Relaxed point defects in Y2Ge2O7 (P43212)

Each is one defect in a periodic cell, named by the atoms that it adds and removes. Nearby atoms may have rearranged, and its site needn't be the most stable one. Unless it was free, the lattice is the bulk crystal's, which may come from another functional.

Y in place of one O atom (Ge16O55Y17, charge -1), loosely relaxed in r2SCAN:
88
Lattice="6.8142 6.8142 0 -6.8142 6.8142 0 0 0 12.4101" pbc="T T T"
O 1.356 8.204 0.002
O 4.436 8.002 0.482
O -2.603 8.024 0.662
O -1.179 3.873 0.996
O -1.075 10.662 1.011
Ge -2.424 2.664 1.43
Y 4.45 5.943 1.351
O 3.132 3.756 1.487
O -3.684 3.877 1.47
Y -2.508 5.898 1.524
Ge -5.635 7.453 1.512
O -0.311 6.37 1.599
Ge 1.019 7.516 1.614
Ge -2.262 9.499 1.612
O -0.217 13.104 1.613
Y 0.864 4.334 1.814
Y 1.006 11.128 1.793
O 2.283 6.337 2.117
O 0.853 2.173 2.547
O -4.545 6.211 2.456
O 1.001 8.972 2.581
O 4.579 8.749 3.043
O -1.952 8.825 3.208
O 4.646 5.802 3.617
O -2.191 5.82 3.734
O 0.418 4.514 4.042
O 0.381 11.284 4.052
Y 2.546 5.841 4.391
O 2.871 3.61 4.561
Ge -0.696 5.777 4.635
O 0.497 7.05 4.589
Ge -0.714 12.581 4.607
Y 0.853 2.362 4.741
Y -4.29 5.821 4.658
O -6.303 7.011 4.725
Ge 4.043 9.174 4.683
O 2.848 10.456 4.677
Ge -2.739 9.179 4.783
Y 0.835 9.217 4.825
O 2.926 7.918 5.291
O -3.854 7.936 5.42
O -1.263 2.424 5.567
O -1.26 9.241 5.708
O -1.34 12.258 6.242
O -1.325 5.387 6.252
O 2.452 5.571 6.477
O -4.346 5.61 6.897
O 1.078 3.04 7.076
O 1.078 9.843 7.09
Ge 2.341 4.207 7.56
Y 2.426 7.55 7.598
O 0.229 7.361 7.678
O 3.61 9.674 7.737
O 0.25 0.555 7.771
Y -1.031 2.589 7.813
Ge -1 6.13 7.835
Y -4.415 7.739 7.788
O -3.223 9.796 7.782
Ge 2.36 10.898 7.76
Ge 5.819 6.134 7.865
Y -0.994 9.402 7.883
O 4.515 7.246 8.338
O -2.257 7.29 8.398
O -1.001 4.676 8.808
O -0.974 11.439 8.763
O 2.118 5.425 8.896
O 2.068 11.542 9.402
O 2.247 7.915 9.805
O -0.668 2.295 9.997
O -4.511 7.866 10.059
O -0.277 9.088 10.083
Ge 2.681 4.539 10.452
O 6.224 6.527 10.574
Y -2.267 7.661 10.635
Y 4.269 7.798 10.646
O -0.331 6.51 10.801
Ge 0.804 7.854 10.758
Ge 0.471 1.092 10.891
Y -0.886 4.316 11.049
Ge -4.097 4.449 11.042
Y -0.822 11.161 10.991
O -2.925 3.156 11.065
O -2.489 9.73 11.155
O 3.812 5.676 11.408
O -2.896 5.693 11.572
O 1.221 11.286 11.949
O 1.087 4.26 12.049
Y 2.399 2.461 12.082

Y in place of one O atom (Ge16O55Y17, charge -3), loosely relaxed in r2SCAN:
88
Lattice="6.8142 6.8142 0 -6.8142 6.8142 0 0 0 12.4101" pbc="T T T"
O 1.297 8.231 0.026
O 4.472 7.981 0.464
O -2.689 7.905 0.618
O -0.948 11.355 0.609
O -1.126 3.822 0.986
Y 4.402 5.869 1.312
Ge -2.416 2.647 1.408
O -3.693 3.84 1.4
O 3.286 3.708 1.533
Y -2.544 5.883 1.529
Ge 0.992 7.517 1.641
O -0.347 6.38 1.652
Ge -5.742 7.423 1.668
Y 0.904 11.074 1.703
Y 0.902 4.359 1.839
Ge -1.988 9.312 1.792
O 2.228 6.31 2.138
O -0.344 13.271 2.316
O -4.586 6.112 2.437
O 0.969 2.227 2.599
O 1.133 8.961 2.619
O 4.563 8.769 3.048
O -2.631 8.287 3.258
O 4.519 5.644 3.545
O -2.18 5.559 3.716
O 0.403 11.279 4.011
O 0.478 4.528 4.084
Ge -0.669 12.712 4.222
Y 2.574 5.808 4.437
Ge -0.702 5.758 4.62
O 0.442 7.076 4.576
O 2.854 3.582 4.738
Y -4.278 5.832 4.65
O -6.22 7.041 4.729
Ge 4.032 9.186 4.688
Y 0.879 2.372 4.813
Ge -2.818 9.069 4.82
Y 0.844 9.247 4.823
O 2.835 10.459 4.764
O 2.924 7.915 5.294
O -1.263 2.453 5.552
O -3.889 7.895 5.642
O -1.278 9.261 5.642
O 5.416 5.678 5.941
O -1.365 5.433 6.246
O 2.427 5.599 6.544
O -4.392 5.594 6.892
O 1.052 3.072 7.111
O 1.077 9.795 7.093
Ge 2.321 4.218 7.607
Ge 5.793 6.169 7.595
Y 2.412 7.579 7.612
O 0.229 0.596 7.681
O 0.216 7.362 7.668
O 3.607 9.665 7.704
Ge 2.35 10.881 7.733
Y -1.042 2.596 7.806
Ge -1.022 6.142 7.841
Y -4.448 7.71 7.849
Y -1.022 9.398 7.86
O -3.242 9.814 7.851
O 4.52 7.238 8.277
O -2.267 7.305 8.411
O -0.922 11.507 8.548
O -1.034 4.688 8.807
O 2.027 5.379 8.965
O -4.683 4.705 9.375
O 2.274 7.946 9.816
O -0.596 2.315 9.938
O -0.25 9.108 10.021
O -4.513 7.788 10.112
Ge 2.595 4.498 10.522
Y 4.339 7.76 10.604
O 6.314 6.619 10.655
Y -2.27 7.666 10.685
O -0.312 6.539 10.77
Ge 0.815 7.889 10.753
Ge 0.557 1.215 10.945
Y -0.79 11.233 10.903
O -2.833 3.111 10.999
Ge -4.008 4.402 11.003
Y -0.811 4.32 11.058
O -2.454 9.73 11.16
O 3.757 5.694 11.284
O -2.791 5.623 11.534
O 1.31 11.245 11.873
O 1.177 4.451 12.089
Y -4.289 9.28 12.299

Y in place of one O atom (Ge16O55Y17, charge +2, atomic moments summing to 0.8 μB), loosely relaxed in r2SCAN:
88
Lattice="6.8142 6.8142 0 -6.8142 6.8142 0 0 0 12.4101" pbc="T T T"
Y 2.337 2.34 0
O 1.408 8.224 0.001
O 4.495 8.048 0.504
O -2.571 8.145 0.584
O -1.057 3.895 0.881
O -1.033 10.609 0.894
Ge -2.299 2.712 1.445
Y 4.396 5.994 1.412
O 3.197 3.846 1.496
O -3.587 3.895 1.464
Y -2.457 5.927 1.45
O -0.275 6.395 1.532
Ge -5.786 7.292 1.467
Ge 1.047 7.547 1.611
Ge -2.206 9.559 1.662
Y 1.063 11.038 1.745
O -0.283 12.98 1.704
Y 0.9 4.455 1.812
O 1.08 2.177 2.203
O 2.277 6.366 2.184
O -4.537 6.236 2.308
O 0.989 8.979 2.592
O -1.978 2.064 3.076
O -1.974 8.807 3.216
O 4.623 5.799 3.634
O -2.168 5.836 3.651
O 0.401 4.498 3.973
O 0.411 11.284 4.02
Y 2.572 5.827 4.531
O 2.86 3.603 4.613
Y -4.265 5.806 4.577
Ge -0.701 5.787 4.602
O -6.299 7.035 4.573
O 0.535 7.024 4.639
O 2.877 10.437 4.633
Ge -0.696 12.577 4.565
Y 0.839 2.365 4.693
Ge 4.101 9.186 4.685
Ge -2.742 9.167 4.817
Y 0.853 9.221 4.823
O 2.983 7.92 5.296
O -3.866 7.909 5.397
O -1.23 2.421 5.615
O -1.248 9.241 5.712
O -1.38 5.433 6.205
O 5.47 5.47 6.205
O 2.425 5.564 6.698
O -4.394 5.585 6.792
O 1.095 2.946 7.015
O 1.107 9.797 7.116
Ge 2.352 4.071 7.594
Y 2.407 7.666 7.589
Y -4.449 7.65 7.72
Ge 2.373 10.917 7.724
O 0.221 0.516 7.834
Y -1.009 2.551 7.832
Ge -1.026 6.114 7.807
Ge 5.764 6.119 7.844
O 0.21 7.35 7.767
O -3.211 9.674 7.796
O 3.623 9.691 7.776
Y -0.987 9.387 7.879
O -2.314 7.216 8.435
O 4.471 7.226 8.389
O -0.977 4.647 8.759
O -1.014 11.439 8.776
O 1.991 4.839 9.193
O -4.744 4.844 9.331
O 2.165 7.804 9.819
O -0.577 2.28 10.1
O -4.635 7.894 10.205
O -0.447 9.093 10.225
Y -2.356 7.714 10.595
Ge 2.743 4.608 10.748
O 6.167 6.532 10.703
Y 4.226 7.879 10.663
Ge 0.733 7.863 10.799
Ge 0.479 1.03 10.941
O -2.92 3.229 10.942
O -0.418 6.54 10.877
O -2.97 10.011 10.914
Y -0.888 4.357 10.96
Ge -4.102 4.518 10.964
Y -0.822 11.211 10.999
O -2.92 5.759 11.53
O 3.795 5.78 11.514
O 1.328 4.245 11.825
O 1.233 11.309 11.903

Y in place of one O atom (Ge16O55Y17, charge +4, atomic moments summing to 0.7 μB), loosely relaxed in r2SCAN:
88
Lattice="6.8142 6.8142 0 -6.8142 6.8142 0 0 0 12.4101" pbc="T T T"
O 1.407 8.261 0.003
O -2.705 8.104 0.533
O 4.401 8.066 0.603
O -1.098 3.926 0.889
O -1.1 10.589 0.9
O 3.088 3.796 1.434
Y -2.444 5.956 1.427
Y 4.347 5.953 1.389
Ge -2.31 2.745 1.511
O -0.259 6.409 1.509
O -0.274 12.998 1.503
O -3.595 3.937 1.567
Ge 1.056 7.571 1.612
Ge -2.328 9.527 1.579
Y 1.051 11.031 1.641
Y 0.902 4.46 1.756
O 1.016 2.114 1.932
O 2.269 6.371 2.203
O -4.543 6.326 2.312
Ge -6.058 7.256 2.371
O 0.984 9.011 2.588
O -1.86 2.13 3.133
O -2.083 8.74 3.126
O -2.112 5.824 3.62
O 4.658 5.77 3.65
O 0.436 4.506 3.976
O 0.546 11.404 4.034
O -6.41 7.208 4.16
Y 2.57 5.84 4.531
O 2.87 3.619 4.59
Y -4.103 5.736 4.565
Ge -0.663 5.807 4.591
O 0.559 7.047 4.637
Ge -0.675 12.57 4.564
Ge 4.171 9.148 4.734
Ge -2.741 9.163 4.744
O 2.962 10.412 4.703
Y 0.904 9.241 4.804
Y 0.88 2.538 4.892
O 3.021 7.899 5.299
O -3.898 7.921 5.357
O -1.242 9.337 5.622
O -1.179 2.339 5.71
O -1.382 5.43 6.179
O -1.039 12.58 6.266
O 2.497 5.538 6.72
O -4.468 5.625 6.737
O 1.105 2.928 7.101
O 1.101 9.814 7.086
Y 2.441 7.678 7.594
Ge 2.391 4.073 7.663
O 0.253 7.34 7.699
Y -4.315 7.656 7.696
O 3.607 9.749 7.736
Ge 2.341 10.954 7.687
Ge -0.98 6.111 7.779
Y -0.964 9.355 7.832
O -3.173 9.667 7.757
Y -1.07 2.623 7.913
Ge 5.788 6.136 8
O 0.349 0.444 8.371
O -2.253 7.227 8.402
O 4.533 7.319 8.391
O -0.963 4.672 8.767
O -1.056 11.389 8.767
O 2.018 4.823 9.246
O -4.719 4.924 9.282
O 2.179 7.822 9.808
O -0.572 2.267 10.147
O -4.531 7.956 10.073
O -0.444 9.063 10.194
Ge 0.475 0.781 10.289
Y -2.313 7.715 10.601
O 6.005 6.455 10.709
Ge 2.701 4.539 10.831
Ge 0.756 7.858 10.8
Y 4.184 7.876 10.777
O -2.918 3.242 10.895
Ge -4.105 4.523 10.91
O -0.386 6.527 10.898
Y -0.899 4.355 10.979
O -3.01 9.962 11.004
Y -0.875 11.131 11.021
O -2.955 5.769 11.523
O 3.653 5.784 11.602
O 1.267 4.069 11.826
O 1.22 11.249 11.831
Y -4.713 8.871 12.312

Y in place of one O atom (Ge16O55Y17, charge -2, atomic moments summing to 0.8 μB), loosely relaxed in r2SCAN:
88
Lattice="6.8142 6.8142 0 -6.8142 6.8142 0 0 0 12.4101" pbc="T T T"
O 1.27 8.289 0.034
O 4.425 8.008 0.508
O -2.632 7.993 0.611
O -0.999 11.19 0.585
O -1.188 3.858 1.013
Y 4.399 5.83 1.268
O -3.721 3.855 1.448
Ge -2.442 2.664 1.478
Y -2.541 5.907 1.508
O 3.287 3.721 1.577
O -0.349 6.396 1.632
Ge 1 7.521 1.631
Ge -5.805 7.445 1.656
Y 0.885 11.047 1.669
Y 0.851 4.36 1.857
Ge -2.02 9.322 1.935
O 2.229 6.295 2.091
O -0.364 13.223 2.167
O -4.619 6.174 2.313
O 0.951 2.211 2.549
O 1.155 8.955 2.618
O 4.657 8.847 3.12
O -2.819 8.236 3.278
O 4.528 5.685 3.529
O -2.191 5.573 3.698
O 0.42 11.295 3.98
O 0.442 4.515 4.105
Ge -0.687 12.683 4.25
Y 2.555 5.826 4.391
O 0.434 7.072 4.549
Ge -0.725 5.766 4.628
Y -4.287 5.859 4.6
O -6.253 7.058 4.63
O 2.832 3.589 4.748
Ge 4.038 9.213 4.748
Y 0.839 2.381 4.831
Ge -2.865 9.053 4.843
Y 0.845 9.247 4.814
O 2.835 10.482 4.793
O 2.911 7.928 5.283
O -1.271 2.436 5.649
O -1.296 9.227 5.617
O -3.954 7.903 5.674
O 5.455 5.646 5.969
O -1.404 5.465 6.251
O 2.469 5.615 6.483
O -4.417 5.598 6.832
O 1.035 3.092 7.106
O 1.072 9.8 7.094
Ge 2.353 4.211 7.512
Ge 5.807 6.165 7.62
Y 2.438 7.569 7.61
O 0.251 0.584 7.725
O 0.229 7.349 7.676
O 3.617 9.677 7.7
Ge 2.359 10.893 7.693
Y -1.019 9.384 7.849
O -3.241 9.785 7.805
Y -1.022 2.577 7.89
Ge -1.004 6.122 7.853
Y -4.428 7.67 7.859
O 4.562 7.266 8.316
O -2.259 7.267 8.456
O -0.93 11.498 8.566
O -0.968 4.67 8.828
O 2.171 5.42 8.86
O -4.64 4.799 9.322
O 2.3 7.936 9.828
O -0.248 9.075 10.028
O -0.466 2.281 10.107
O -4.537 7.801 10.195
Ge 2.643 4.522 10.408
Y -2.218 7.667 10.708
Y 4.346 7.772 10.657
O -0.266 6.519 10.813
O 6.295 6.567 10.758
Ge 0.845 7.883 10.762
O -2.819 3.142 10.901
Y -0.765 11.182 10.886
Ge 0.615 1.076 11.023
Ge -3.998 4.433 10.952
O -2.507 9.772 10.973
Y -0.809 4.325 11.1
O 3.736 5.698 11.299
O -2.801 5.646 11.546
O 1.326 11.261 11.839
O 1.102 4.256 12.164
Y -4.212 9.396 12.277

Y in place of one Ge atom (Ge15O56Y17, charge -1), loosely relaxed in r2SCAN:
88
Lattice="6.8142 6.8142 0 -6.8142 6.8142 0 0 0 12.4101" pbc="T T T"
O -5.151 7.924 0.104
O -2.256 8.087 0.522
O 4.412 8.082 0.545
O -1.139 3.899 0.899
O -1.107 10.732 0.912
Y -2.396 6.005 1.403
Y 4.431 6.001 1.385
Ge -2.4 2.756 1.454
O -3.662 3.97 1.511
Ge -2.361 9.565 1.452
O 3.175 3.947 1.552
Y 0.993 4.256 1.633
O -0.183 6.287 1.556
Ge 1.06 7.524 1.601
Ge -5.685 7.495 1.692
Y 0.985 11.135 1.728
O -0.198 13.147 1.717
O 2.338 6.43 2.222
O -4.458 6.357 2.354
O 0.979 9.007 2.54
O 0.964 2.195 2.577
O -2.067 8.856 3.066
O 4.733 8.877 3.072
O -2.131 5.815 3.613
O 4.677 5.845 3.668
O 0.475 4.512 3.954
O 0.468 11.341 4.018
Ge -0.649 5.777 4.536
Y 2.571 5.814 4.486
Y -4.205 5.809 4.56
O 0.552 7.049 4.587
Ge -0.649 12.62 4.597
O 2.902 3.637 4.662
O -6.234 7.055 4.726
Ge -2.689 9.199 4.699
Ge 4.116 9.176 4.708
O 2.909 10.444 4.689
Y 0.889 2.428 4.782
Y 0.897 9.229 4.773
O -3.78 7.915 5.29
O 2.988 7.912 5.302
O -1.22 2.395 5.644
O -1.188 9.262 5.599
O -1.333 5.432 6.146
O -1.271 12.31 6.239
O 2.39 5.557 6.71
O -4.363 5.569 6.787
O 1.114 2.934 7.091
O 1.124 9.795 7.081
Y -4.332 7.692 7.586
Y 2.427 7.661 7.577
O -3.115 9.746 7.577
Ge 2.385 4.08 7.657
O 0.265 7.331 7.656
Ge 2.362 10.915 7.732
Ge -0.989 6.114 7.76
Y -0.972 9.338 7.833
O 3.629 9.708 7.797
Y -1.008 2.534 7.904
Ge 5.794 6.099 7.899
O 0.288 0.461 8.099
O -2.224 7.257 8.335
O 4.482 7.213 8.358
O -0.944 4.648 8.712
O -0.942 11.388 8.753
O 2.114 4.747 9.286
O -4.796 4.8 9.352
O -4.328 8.076 9.656
O 2.106 7.832 9.767
O -0.797 2.309 10.101
O -0.453 9.051 10.146
Y 0.673 0.86 10.649
Y 4.123 7.79 10.739
Y -2.505 7.856 10.701
O -0.48 6.505 10.833
Ge 0.678 7.803 10.768
O 5.813 6.388 10.901
O -3.029 3.179 11.046
Y -0.965 4.327 10.956
Ge 2.626 4.415 10.969
Ge -4.139 4.503 10.997
O -2.854 10.084 11.01
Y -0.854 11.123 10.992
O -2.973 5.762 11.502
O 3.321 5.852 11.718
O 1.115 4.039 11.79
O 1.186 11.385 11.909
O 1.322 8.231 12.383

Ge in place of one O atom (Ge17O55Y16, charge +2), loosely relaxed in r2SCAN:
88
Lattice="6.8142 6.8142 0 -6.8142 6.8142 0 0 0 12.4101" pbc="T T T"
O -2.429 8.022 0.535
O 4.424 8.049 0.59
O -1.1 3.823 0.874
O -1.11 10.598 0.907
Y -2.397 5.941 1.382
Y 4.346 5.918 1.392
Ge -2.331 2.708 1.544
O 3.159 3.896 1.493
O -0.223 6.262 1.535
Ge -2.401 9.492 1.482
O -3.605 3.908 1.58
Ge 1.043 7.464 1.606
Y 1.039 10.974 1.602
O -0.26 13.036 1.64
Y 0.991 4.244 1.683
Ge -5.809 7.447 1.659
O -4.497 6.349 2.174
O 2.293 6.334 2.215
O 0.977 2.146 2.539
O 1.017 8.93 2.553
O -2.063 8.837 3.101
O -2.001 2.068 3.174
O 4.561 5.675 3.586
O -2.141 5.798 3.607
O 0.529 11.225 3.816
O 0.425 4.483 4.018
Ge -0.662 12.451 4.243
Y -4.196 5.791 4.392
O -6.295 6.972 4.371
Y 2.511 5.805 4.521
Ge -0.695 5.76 4.586
O 0.513 7.02 4.631
O 2.846 3.611 4.699
Ge -2.722 9.189 4.714
Y 0.861 2.406 4.769
Y 0.855 9.19 4.777
Ge 4.105 9.184 4.784
O 2.915 10.473 4.813
O -3.821 7.885 5.3
O 2.971 7.907 5.32
O -1.241 9.28 5.648
O -1.219 2.366 5.724
O -0.926 12.354 6.035
O -1.409 5.488 6.214
Ge -6.54 6.783 6.56
O -4.775 5.696 6.678
O 2.47 5.621 6.754
O 1.054 9.816 7.075
O 1.1 2.994 7.195
Y 2.481 7.697 7.635
Y -4.209 7.88 7.603
O 3.598 9.848 7.63
Ge 2.27 10.981 7.611
Ge 2.375 4.163 7.709
O 0.282 7.39 7.742
O -3.153 9.781 7.661
Ge -0.981 6.194 7.808
Y -1.086 2.743 7.924
Y -0.988 9.436 7.896
O -2.251 7.32 8.4
O 4.616 7.457 8.577
Ge 5.994 6.229 8.698
O -0.977 4.742 8.786
O -1.365 11.387 8.96
O -4.792 4.859 9.231
O 2.072 4.819 9.33
O -4.696 7.803 9.768
O 2.138 7.826 9.839
O -0.434 2.325 10.187
O -0.465 9.106 10.205
O 6.319 6.546 10.586
Y -2.566 7.794 10.737
Ge 0.692 1.085 10.775
O -2.895 3.228 10.762
Ge -4.118 4.481 10.846
Ge 0.668 7.849 10.793
Y 4.134 7.883 10.807
Ge 2.711 4.448 10.949
O -0.548 6.595 10.856
Y -0.856 4.429 11.019
O -2.962 9.938 10.955
Y -0.93 11.086 11.104
O -3.007 5.716 11.505
O 3.858 5.707 11.532
O 1.224 11.181 11.788
O 1.226 4.388 11.87
O -5.513 8.058 12.408
O 1.401 8.154 12.397

Ge in place of one O atom (Ge17O55Y16, charge +4), loosely relaxed in r2SCAN:
88
Lattice="6.8142 6.8142 0 -6.8142 6.8142 0 0 0 12.4101" pbc="T T T"
Ge 2.298 2.298 0
O 1.388 8.206 0
O -2.601 8.107 0.53
O 4.368 8.064 0.534
O -1.094 3.868 0.889
O -1.118 10.687 0.917
O 3.046 3.612 1.322
Y -2.453 5.958 1.43
Y 4.399 6.019 1.385
Ge -2.348 2.723 1.481
O -3.599 3.946 1.541
O -0.27 6.373 1.543
O -0.232 13.101 1.543
Ge 1.055 7.527 1.613
Ge -2.249 9.509 1.577
Y 1.057 11.056 1.681
Y 0.877 4.394 1.782
O 2.281 6.315 2.174
O -4.516 6.342 2.359
Ge -5.989 7.332 2.419
O 0.969 2.242 2.51
O 1.005 8.987 2.567
O 4.795 8.801 3.076
O -1.987 8.814 3.155
O 4.638 5.73 3.603
O -2.122 5.823 3.637
O 0.448 4.544 4.015
O 0.506 11.341 4.01
O -6.378 7.113 4.243
Y 2.558 5.841 4.535
Ge -0.695 12.533 4.521
O 2.893 3.641 4.627
Y -4.122 5.726 4.576
Ge -0.674 5.817 4.609
O 0.548 7.058 4.656
Ge 4.131 9.127 4.703
O 2.935 10.402 4.676
Y 0.88 2.525 4.824
Ge -2.723 9.185 4.75
Y 0.876 9.228 4.8
O -3.876 7.92 5.315
O 3.006 7.891 5.327
O -1.198 2.36 5.645
O -1.247 9.291 5.672
O -1.375 5.434 6.206
O 5.625 5.624 6.205
O 2.476 5.566 6.735
O -4.457 5.615 6.762
O 1.107 2.938 7.096
O 1.078 9.817 7.084
Y -4.289 7.692 7.587
Y 2.414 7.689 7.609
Ge 2.372 4.091 7.659
O 3.589 9.749 7.733
Ge 2.314 10.945 7.706
Y -1.087 2.695 7.831
Ge -0.995 6.14 7.802
O 0.244 7.363 7.756
O -3.173 9.706 7.783
Ge 5.719 6.12 7.887
Y -0.973 9.374 7.873
O 0.299 0.438 8.165
O -2.269 7.262 8.392
O 4.527 7.319 8.399
O -0.992 4.692 8.775
O -1.084 11.453 8.806
O 2.006 4.832 9.253
O 1.989 11.611 9.332
O 2.175 7.82 9.843
O -4.571 7.782 9.899
Ge 0.518 0.827 9.989
O -0.469 2.301 10.047
O -0.498 9.098 10.234
Y -2.419 7.692 10.626
Y 4.244 7.872 10.728
Ge 2.695 4.568 10.833
Ge 0.713 7.872 10.796
O -2.868 3.216 10.87
Ge -4.091 4.468 10.928
O -0.441 6.547 10.863
O 6.288 6.585 10.866
Y -0.857 4.363 10.982
Y -0.796 11.216 11.025
O -3.205 9.861 11.089
O -2.946 5.722 11.521
O 3.876 5.697 11.491
O 1.293 4.22 11.88
O 1.25 11.186 11.875

Ge in place of one O atom (Ge17O55Y16, charge +6), loosely relaxed in r2SCAN:
88
Lattice="6.8142 6.8142 0 -6.8142 6.8142 0 0 0 12.4101" pbc="T T T"
O 1.416 8.235 0
O 4.371 8.031 0.602
O -2.936 8.138 0.56
O -1.117 3.897 0.896
O -1.119 10.527 0.869
O 1.097 1.985 1.338
O 3.05 3.66 1.337
Y -2.473 5.898 1.41
Y 4.358 5.959 1.379
O -0.274 12.911 1.44
Ge -2.331 2.708 1.511
O -3.608 3.898 1.543
O -0.283 6.389 1.469
Ge 1.051 7.533 1.603
Ge -2.294 9.48 1.618
Y 1.049 10.962 1.626
Y 0.846 4.437 1.755
Ge -5.971 7.218 2.109
O 2.246 6.296 2.172
O -4.516 6.247 2.257
O 0.968 8.96 2.595
O -1.854 2.124 3.131
O -2.01 8.719 3.151
O -2.12 5.808 3.612
O 4.651 5.793 3.646
O 0.423 0.504 3.897
O 0.4 4.483 3.958
O 0.54 11.437 4.005
O 2.823 3.588 4.457
Y -4.122 5.694 4.508
Y 2.551 5.835 4.53
Ge -0.625 12.686 4.459
Ge -0.688 5.791 4.607
O 0.539 7.026 4.673
Ge 4.138 9.127 4.721
Ge -2.76 9.18 4.722
O 2.918 10.377 4.664
Y 0.851 9.246 4.81
Y 0.82 2.529 4.905
O -3.91 7.916 5.318
O 3.002 7.879 5.309
O -1.219 2.351 5.71
O -1.314 9.39 5.673
O -1.387 5.408 6.207
O -0.754 12.871 6.204
O 2.576 5.498 6.734
O -4.455 5.595 6.694
O 1.105 2.901 7.089
O 1.068 9.816 7.101
Y -4.282 7.633 7.503
Y 2.435 7.664 7.597
Ge 2.368 4.052 7.685
O 0.215 7.355 7.734
O 3.566 9.73 7.742
Ge 2.318 10.953 7.685
Ge -1.017 6.125 7.803
Y -1.117 2.696 7.895
Ge 5.874 6.19 7.949
Y -0.977 9.367 7.878
O -3.221 9.637 7.946
O -2.327 7.213 8.447
O 4.625 7.355 8.403
O -6.305 7.234 8.509
O -1.007 4.696 8.801
O -1.016 11.466 8.761
O 1.907 4.801 9.255
O -4.675 4.968 9.274
O 2.148 7.783 9.814
O -0.561 2.298 10.145
O -0.52 9.056 10.233
Ge 0.407 0.842 10.295
Y -2.376 7.657 10.65
Ge 2.667 4.519 10.789
Ge 0.72 7.865 10.806
Y 4.154 7.862 10.778
O -2.913 3.205 10.864
Ge -4.102 4.484 10.895
O -0.422 6.529 10.939
Y -0.913 4.338 11.001
O 6.101 6.54 10.967
Y -0.855 11.171 11.028
O -4.828 7.909 11.068
O -3.153 9.862 11.071
O -2.914 5.695 11.515
O 3.716 5.694 11.535
O 1.326 3.878 11.848
O 1.219 11.183 11.8
Ge -4.459 9.167 12.407

Ge in place of one O atom (Ge17O55Y16, charge -2), loosely relaxed in r2SCAN:
88
Lattice="6.8142 6.8142 0 -6.8142 6.8142 0 0 0 12.4101" pbc="T T T"
Ge 1.927 1.929 0.003
O -1.838 8.057 0.444
O 4.44 8.055 0.491
O -1.103 3.881 0.879
O -1.111 10.729 0.871
Ge -2.367 9.506 1.333
Ge -2.377 2.738 1.403
Y -2.422 6.04 1.434
Y 4.424 5.992 1.449
O -3.642 3.949 1.457
O 3.251 3.993 1.627
Ge 1.001 7.471 1.631
Y 1.009 4.203 1.714
O -0.228 6.228 1.745
Ge -5.761 7.53 1.716
Y 0.98 11.1 1.715
O -0.225 13.1 1.751
O 2.319 6.422 2.263
O -4.52 6.308 2.376
O 0.929 8.976 2.549
O 0.815 2.15 2.784
O -2.205 8.728 2.972
O 4.614 8.791 3.019
O -2.167 5.757 3.663
O 4.631 5.853 3.691
O 0.407 11.29 4.02
O 0.482 4.507 4.055
Y 2.545 5.787 4.546
Y -4.263 5.777 4.553
Ge -0.677 5.758 4.58
Ge -2.73 9.147 4.624
O 2.853 10.412 4.644
Ge -0.692 12.578 4.601
O 2.896 3.615 4.679
O 0.526 7.033 4.662
Ge 4.065 9.147 4.667
O -6.27 6.993 4.758
Y 0.857 9.201 4.778
Y 0.863 2.394 4.871
O -3.822 7.887 5.281
O 2.966 7.894 5.335
O -1.276 2.435 5.602
O -1.257 9.217 5.579
O -1.354 5.453 6.205
O -1.395 12.225 6.205
O -4.375 5.535 6.807
O 2.406 5.557 6.822
O 1.077 2.99 7.128
O 1.083 9.776 7.072
Y -4.417 7.674 7.537
Y 2.39 7.667 7.629
O 0.183 0.543 7.651
O 0.221 7.34 7.744
O -3.196 9.708 7.729
Ge 2.336 10.875 7.74
Ge 2.338 4.084 7.777
Ge -1.052 6.136 7.829
Ge 5.769 6.12 7.806
O 3.601 9.664 7.764
Y -1.034 2.551 7.854
Y -1.024 9.359 7.856
O -2.304 7.297 8.35
O 4.48 7.219 8.387
O -1.057 4.646 8.747
O -0.959 11.443 8.718
O 1.922 4.619 9.426
O 1.977 11.421 9.388
O -4.659 7.626 9.625
O 2.164 7.745 9.857
O -0.501 2.292 10.031
O -0.392 9.133 10.142
Ge 0.721 1.053 10.694
O -0.583 6.584 10.658
O 6.291 6.588 10.66
Y -2.607 7.822 10.692
Y 4.29 7.795 10.691
Ge 0.658 7.816 10.775
O -2.825 10.065 10.782
O -2.864 3.17 10.955
Ge -4.076 4.435 11.004
Y -0.775 4.391 10.976
Y -0.822 11.236 10.96
Ge 2.696 4.455 11.066
O -2.933 5.71 11.528
O 3.918 5.707 11.536
O 1.241 11.249 11.916
O 1.246 4.97 11.957
O 1.314 8.124 12.408
